Relaxed crystal structures

Ag2Cr2O7 (P-1), relaxed in r2SCAN+rVV10:
{"group": "P-1", "cell": {"a": 6.342, "b": 6.764, "c": 7.046, "alpha": 90.84, "beta": 110.62, "gamma": 96.14}, "sites": [["Ag", "2i", 0.2364, 0.1331, 0.4524], ["Ag", "2i", 0.2503, 0.6418, 0.1937], ["Cr", "2i", 0.2583, 0.1577, 0.9785], ["Cr", "2i", 0.2935, 0.6537, 0.6898], ["O", "2i", 0.0309, 0.6286, 0.6665], ["O", "2i", 0.1301, 0.3503, -0.0069], ["O", "2i", 0.1703, 0.062, 0.7484], ["O", "2i", 0.2291, -0.0015, 0.1406], ["O", "2i", 0.3439, 0.7981, 0.5215], ["O", "2i", 0.3869, 0.442, 0.6697], ["O", "2i", 0.4507, 0.7538, 0.9393]]}

La2CrO6 (C2/c), relaxed in r2SCAN+rVV10:
{"group": "C2/c", "cell": {"a": 14.362, "b": 4.389, "c": 8.412, "beta": 107.3}, "sites": [["La", "8f", 0.1694, 0.0086, 0.0846], ["Cr", "4e", 0, 0.4587, 0.25], ["O", "8f", 0.0015, 0.2369, 0.4081], ["O", "8f", 0.0983, 0.3318, 0.7975], ["O", "8f", 0.2433, 0.4789, 0.6217]]}
